Relaxed structures from a DFT study of these cases:
- W on Ga's site with added H near the interface of amorphous SiO2 on amorphous InGaZnO4 (model 2)
- W on Ga's site near the interface of amorphous SiO2 on amorphous InGaZnO4 (model 2)

They can include metastable forms and reference structures, such as a clean host or a free molecule. Learned potentials proposed many of the starting structures, and made any amorphous part.

A periodic cell (Ga19HIn20O150Si35WZn20, charge +4), relaxed in HSE06:
246
Lattice="11 0 0 0 11 0 0 0 26.7144" pbc="T T T"
O 1.335 6.934 0.073
O 3.635 9.153 0.107
In 10.975 9.155 0.058
Zn 8.963 1.18 0.176
O 6.946 1.365 0.195
Zn 10.713 3.454 0.543
O 7.232 3.853 0.567
O 6.696 6.83 0.701
Zn 5.827 0.024 0.901
O 6.808 9.4 0.873
O 9.71 10.609 0.97
Zn 2.827 7.689 1.136
Ga 2.574 10.56 1.078
O 9.955 7.948 1.433
Zn 0.044 6.351 1.625
Zn 2.367 2.622 1.673
O 9.551 2.432 1.799
O 3.936 6.321 1.775
O 1.577 9.142 1.792
O 4.216 0.066 1.859
O 0.992 4.163 1.927
O 9.144 5.414 2.019
O 1.596 0.892 2.09
In 8.54 9.272 2.191
Zn 10.524 0.767 2.414
In 7.963 3.499 2.638
In 5.753 6.7 2.565
O 3.354 3.356 3.132
In 2.818 5.351 3.239
O 1.234 6.744 3.196
O 7.488 7.755 3.335
O 6.633 2.118 3.45
Ga 4.536 10.291 3.535
O 8.959 10.835 3.536
O 6.846 5.173 3.598
Ga 8.578 6.183 3.629
Ga 1.612 8.528 3.592
In 0.144 3.569 3.713
O 3.517 8.762 3.781
O 6.34 10.264 3.796
Zn 4.804 2.425 3.968
Zn 1.908 0.682 4.064
O 0.277 1.647 4.328
Ga 7.409 0.71 4.373
O 9.295 4.061 4.374
O 4.45 6.273 4.452
O 3.789 0.661 4.557
O 0.934 9.929 4.612
Zn 10.12 0.121 5.147
Zn 6.92 8.766 5.068
O 1.558 4.609 5.154
O 9.447 6.751 5.167
Ga 5.847 5.239 5.289
Ga 3.777 7.754 5.494
O 8.635 1.358 5.648
O 4.698 3.7 5.619
O 1.84 7.752 5.685
O 6.669 6.884 5.984
O 5.031 9.092 6.017
Ga 2.867 3.627 6.054
In 0.357 6.296 6.137
O 8.284 9.629 6.188
O 6.143 0.988 6.294
In 9.168 3.232 6.387
O 7.258 4.437 6.352
Ga 1.166 9.458 6.481
In 4.31 0.097 6.573
Ga 8.269 6.095 6.598
O 2.63 1.904 6.737
O 0.071 10.959 6.891
Zn 6.265 2.806 6.997
O 4.07 6.775 7.119
O 9.818 5.193 7.198
Zn 7.827 0.381 7.277
O 2.71 9.954 7.402
Ga 0.935 1.42 7.494
Zn 5.73 7.783 7.475
O 10.919 8.348 7.515
O 10.928 2.922 7.552
Ga 9.11 8.843 7.584
O 2.998 4.313 7.842
H 3.969 4.182 7.944
O 8.006 2.315 8.065
O 8.277 7.239 8.155
O 1.133 6.136 8.307
Ga 2.987 6.221 8.428
O 5.222 3.413 8.57
Zn 0.02 4.505 8.709
O 4.474 0.621 8.825
Zn 3.284 2.213 8.756
O 8.434 10.04 8.851
O 5.469 8.665 9.119
O 1.574 1.375 9.253
Ga 0.629 7.863 9.276
In 3.651 9.684 9.266
O 6.934 5.278 9.402
Ga 8.698 6.229 9.715
O 2.636 7.763 9.674
Ga 8.452 2.773 9.751
O 4.206 5.674 9.896
W 5.595 4.395 10.067
O 9.377 4.442 10.092
O 0.482 9.593 10.123
O 10.272 7.112 10.239
Zn 9.768 10.584 10.183
In 7.095 9.027 10.279
O 9.705 1.561 10.37
Ga 0.481 1.977 10.571
O 6.802 2.845 10.714
O 3.948 2.986 10.685
O 0.957 3.78 10.803
In 4.979 1.145 10.852
O 7.8 7.131 11.112
O 6.413 10.796 11.18
Ga 3.624 7.1 11.281
O 3.599 10.505 11.284
Ga 2.631 3.913 11.617
O 8.729 9.654 11.651
In 1.553 10.119 11.801
Zn 10.448 4.655 11.879
O 5.679 4.781 11.924
O 0.911 1.106 12.122
O 5.175 7.87 12.063
O 2.887 5.654 12.238
In 9.641 7.888 12.256
O 2.555 8.222 12.387
Zn 6.893 3.376 12.771
O 10.702 6.25 12.845
In 6.672 6.471 12.795
In 7.488 10.893 12.867
In 4.146 9.39 13.224
O 6.016 1.812 13.328
O 2.63 3.321 13.338
Zn 1.365 6.947 13.294
O 0.214 9.08 13.308
O 8.071 4.743 13.434
O 10.316 3.482 13.585
O 8.119 7.608 13.832
O 8.94 0.766 13.873
In 0.902 2.126 13.9
O 2.365 10.444 13.896
O 5.661 10.506 14.129
In 3.463 4.978 14.258
O 5.269 6.133 14.407
Si 9.158 4.146 14.545
Si 1.022 9.802 14.531
Si 5.547 1.057 14.716
O 0.105 0.036 15.062
O 2.171 6.402 15.092
Si 9.47 0.024 15.193
O 4.078 1.491 15.194
O 8.779 9.578 15.29
O 8.255 3.077 15.36
Si 8.104 8.124 15.375
O 3.97 8.204 15.418
O 1.617 2.524 15.696
O 9.796 5.088 15.7
Si 5.246 7.179 15.675
O 1.346 8.788 15.727
O 6.526 8.116 15.768
O 6.567 1.252 15.943
Si 2.49 7.702 16.034
Si 3.122 2.392 16.149
O 3.864 3.942 16.144
O 9.13 0.85 16.511
Si 7.948 1.94 16.468
O 8.862 7.301 16.497
O 4.957 6.231 16.928
Si 9.374 5.88 17.069
Si 4.591 4.738 17.439
O 2.643 7.547 17.596
O 3.127 1.903 17.654
O 5.899 3.944 17.821
O 8.192 5.125 17.86
O 7.935 2.493 17.962
O 10.55 6.174 18.119
O 0.733 0.77 18.41
Si 7.37 3.896 18.503
O 3.592 4.808 18.662
Si 1.997 1.749 18.806
Si 2.612 7.912 19.187
O 9.865 9.771 19.248
O 1.396 3.169 19.266
O 3.015 9.445 19.438
Si 10.855 0.034 19.576
Si 10.864 6.54 19.684
O 1.154 7.499 19.7
O 2.894 1.067 19.961
O 3.669 7.023 19.996
O 7.35 3.89 20.098
Si 3.77 5.432 20.168
O 9.934 1.119 20.368
O 9.718 7.422 20.415
O 0.104 5.136 20.463
Si 2.571 10.586 20.51
Si 9.306 8.977 20.594
O 0.977 10.477 20.614
Si 1.233 3.987 20.654
O 5.216 5.177 20.75
O 2.613 4.748 21.042
O 7.721 9.014 20.964
Si 6.495 4.442 21.361
Si 9.398 0.568 21.802
O 0.954 2.885 21.8
O 9.835 9.96 21.832
O 7.782 0.5 21.919
O 3.223 10.47 21.95
O 7.371 5.502 22.169
Si 7.269 9.967 22.222
O 5.956 3.236 22.285
O 5.68 9.818 22.303
O 10.033 1.496 22.959
Si 4.44 10.578 22.97
Si 0.442 2.26 23.181
O 4.933 1.059 23.364
O 9.61 4.952 23.408
O 8.867 7.363 23.372
Si 8.257 5.861 23.457
Si 5.362 2.58 23.608
O 7.856 9.673 23.724
O 1.378 1.212 24.021
O 3.995 3.295 24.181
O 0.456 3.46 24.264
O 3.908 9.871 24.317
O 0.928 5.991 24.374
Si 8.898 8.621 24.378
Si 10.759 4.877 24.502
O 6.473 2.752 24.795
O 7.475 5.591 24.819
O 3.161 7.347 24.941
O 10.326 9.144 24.853
Si 4.039 8.655 25.332
O 5.604 8.257 25.417
Si 2.066 6.284 25.475
Si 1.194 1.247 25.631
Si 3.49 3.448 25.692
O 8.211 8.095 25.802
O 2.809 4.887 25.923
O 10.189 4.907 26.06
O 10.775 1.791 26.19
O 2.379 2.321 26.257
O 1.514 10.786 26.263
Si 6.345 2.814 26.402
Si 6.764 8.179 26.504
O 4.746 3.098 26.704
In 8.263 5.615 26.68

A periodic cell (Ga19HIn20O150Si35WZn20, charge +3, net moment 1 μB), relaxed in HSE06:
246
Lattice="11 0 0 0 11 0 0 0 26.7144" pbc="T T T"
O 1.337 6.938 0.069
O 3.62 9.144 0.104
In 10.975 9.161 0.067
Zn 8.964 1.177 0.184
O 6.945 1.363 0.172
Zn 10.713 3.447 0.553
O 7.228 3.854 0.564
O 6.698 6.834 0.698
Zn 5.842 0.034 0.917
O 6.814 9.405 0.879
O 9.716 10.61 0.983
Ga 2.571 10.559 1.08
Zn 2.817 7.687 1.158
O 9.94 7.941 1.416
Zn 0.04 6.353 1.629
Zn 2.361 2.621 1.685
O 4.222 0.056 1.848
O 9.528 2.419 1.768
O 3.946 6.319 1.764
O 1.567 9.145 1.794
O 0.991 4.151 1.925
O 9.149 5.411 2.014
O 1.605 0.89 2.084
In 8.544 9.274 2.213
Zn 10.516 0.784 2.436
In 7.974 3.489 2.647
In 5.759 6.706 2.57
O 3.378 3.358 3.119
In 2.834 5.355 3.24
O 1.245 6.748 3.173
O 7.499 7.746 3.339
O 6.644 2.098 3.434
Ga 4.54 10.276 3.526
O 8.95 10.843 3.549
O 6.853 5.167 3.591
Ga 8.586 6.167 3.639
Ga 1.609 8.529 3.606
In 0.187 3.6 3.757
O 3.518 8.751 3.765
O 6.342 10.252 3.796
Zn 4.819 2.406 3.939
Zn 1.914 0.685 4.07
O 0.271 1.648 4.293
Ga 7.395 0.708 4.414
O 9.311 4.074 4.368
O 4.461 6.272 4.443
O 3.803 0.654 4.535
O 0.924 9.94 4.612
O 1.614 4.614 5.143
Zn 6.916 8.763 5.079
Zn 10.119 0.128 5.154
O 9.444 6.752 5.178
Ga 5.86 5.242 5.287
Ga 3.77 7.742 5.494
O 4.747 3.688 5.605
O 8.657 1.383 5.657
O 1.839 7.765 5.664
Ga 2.946 3.608 6.021
O 6.657 6.89 5.985
O 5.019 9.075 6.024
In 0.356 6.306 6.155
O 8.292 9.645 6.173
O 6.167 0.988 6.257
O 7.271 4.444 6.344
In 9.193 3.25 6.402
Ga 1.157 9.475 6.483
In 4.317 0.098 6.563
Ga 8.255 6.111 6.608
O 2.655 1.876 6.672
O 0.078 10.996 6.899
Zn 6.267 2.818 6.989
O 4.053 6.704 7.099
O 9.787 5.208 7.226
Zn 7.842 0.402 7.285
O 2.706 9.954 7.386
Ga 0.975 1.444 7.494
O 0.027 3.008 7.549
Zn 5.697 7.756 7.487
O 10.912 8.359 7.506
Ga 9.101 8.859 7.581
H 1.813 4.071 7.916
O 2.771 4.214 7.861
O 8.023 2.339 8.064
O 8.25 7.268 8.156
O 1.115 6.134 8.312
Ga 2.986 6.176 8.432
O 5.206 3.4 8.56
Zn 3.369 2.293 8.694
O 4.485 0.624 8.786
Zn 10.877 4.581 8.799
O 8.423 10.069 8.839
O 5.446 8.658 9.12
O 1.636 1.43 9.241
Ga 0.624 7.871 9.277
In 3.628 9.693 9.254
O 6.9 5.294 9.37
Ga 8.646 6.257 9.723
O 2.621 7.757 9.664
Ga 8.432 2.775 9.769
O 4.166 5.672 9.888
W 5.56 4.395 10.025
O 9.324 4.463 10.136
O 0.471 9.604 10.113
O 10.253 7.112 10.226
Zn 9.764 10.603 10.175
O 9.723 1.581 10.344
In 7.076 9.056 10.269
Ga 0.505 1.996 10.548
O 6.787 2.853 10.712
O 3.945 3.014 10.695
In 4.957 1.154 10.813
O 0.934 3.809 10.817
O 7.779 7.16 11.119
O 6.392 10.811 11.189
Ga 3.605 7.122 11.272
O 3.585 10.523 11.274
Ga 2.622 3.938 11.613
O 8.726 9.681 11.645
In 1.537 10.134 11.794
Zn 10.427 4.665 11.913
O 5.671 4.805 11.9
O 0.906 1.124 12.111
O 5.156 7.883 12.065
O 2.871 5.679 12.243
In 9.629 7.91 12.249
O 2.542 8.247 12.385
Zn 6.864 3.406 12.742
In 6.65 6.486 12.789
O 10.686 6.274 12.854
In 7.484 10.927 12.865
In 4.148 9.434 13.19
O 2.621 3.343 13.338
Zn 1.356 6.967 13.285
O 0.207 9.1 13.321
O 6.069 1.826 13.377
O 8.053 4.749 13.46
O 10.299 3.484 13.603
O 8.106 7.623 13.836
O 8.945 0.764 13.896
In 0.902 2.139 13.891
O 2.364 10.468 13.901
O 5.661 10.517 14.148
In 3.461 5.002 14.247
O 5.267 6.147 14.422
Si 1.027 9.819 14.536
Si 9.137 4.141 14.56
Si 5.564 1.065 14.739
O 0.11 0.047 15.084
O 2.162 6.416 15.094
Si 9.476 0.024 15.211
O 4.091 1.514 15.199
O 8.797 9.574 15.324
O 8.248 3.075 15.392
Si 8.102 8.13 15.379
O 3.97 8.212 15.447
O 1.618 2.529 15.694
O 9.79 5.079 15.714
Si 5.246 7.192 15.688
O 1.353 8.808 15.736
O 6.527 8.127 15.789
O 6.563 1.239 15.992
Si 2.486 7.712 16.035
Si 3.124 2.409 16.143
O 3.859 3.96 16.149
O 9.132 0.846 16.534
Si 7.948 1.933 16.492
O 8.854 7.295 16.501
O 4.971 6.241 16.946
Si 9.368 5.879 17.073
Si 4.595 4.747 17.439
O 2.623 7.537 17.601
O 3.13 1.916 17.651
O 5.898 3.943 17.827
O 8.191 5.128 17.877
O 7.938 2.492 17.987
O 10.546 6.176 18.125
O 0.737 0.775 18.408
Si 7.367 3.898 18.51
O 3.6 4.813 18.669
Si 2.001 1.756 18.798
Si 2.602 7.913 19.185
O 9.872 9.772 19.247
O 1.397 3.174 19.263
O 3.005 9.449 19.432
Si 10.857 0.04 19.572
Si 10.86 6.542 19.686
O 1.147 7.505 19.712
O 2.897 1.071 19.954
O 3.661 7.031 20.001
O 7.342 3.9 20.106
Si 3.77 5.441 20.171
O 9.931 1.123 20.36
O 9.713 7.425 20.417
O 0.104 5.138 20.466
Si 2.572 10.592 20.505
Si 9.307 8.982 20.592
O 0.977 10.491 20.616
Si 1.234 3.989 20.652
O 5.213 5.198 20.766
O 2.613 4.752 21.043
O 7.722 9.022 20.958
Si 6.489 4.45 21.369
Si 9.397 0.574 21.796
O 0.957 2.881 21.792
O 9.836 9.967 21.827
O 7.78 0.506 21.91
O 3.229 10.47 21.942
O 7.367 5.502 22.185
Si 7.271 9.973 22.219
O 5.942 3.237 22.278
O 5.683 9.82 22.301
O 10.031 1.504 22.95
Si 4.44 10.576 22.971
Si 0.444 2.262 23.177
O 4.932 1.058 23.363
O 9.615 4.962 23.406
O 8.863 7.372 23.371
Si 8.261 5.867 23.467
Si 5.356 2.582 23.607
O 7.863 9.684 23.717
O 1.376 1.209 24.013
O 3.988 3.294 24.176
O 0.462 3.465 24.251
O 3.906 9.864 24.312
O 0.931 5.993 24.373
Si 8.899 8.629 24.381
Si 10.762 4.879 24.504
O 6.471 2.763 24.785
O 7.487 5.598 24.831
O 3.167 7.342 24.93
O 10.328 9.149 24.854
Si 4.036 8.652 25.336
O 5.604 8.266 25.422
Si 2.069 6.286 25.475
Si 1.194 1.246 25.627
Si 3.487 3.446 25.69
O 8.206 8.11 25.797
O 2.811 4.887 25.917
O 10.191 4.901 26.057
O 10.774 1.792 26.174
O 2.378 2.319 26.245
O 1.517 10.785 26.256
Si 6.347 2.817 26.396
Si 6.765 8.186 26.51
O 4.746 3.095 26.693
In 8.269 5.616 26.699
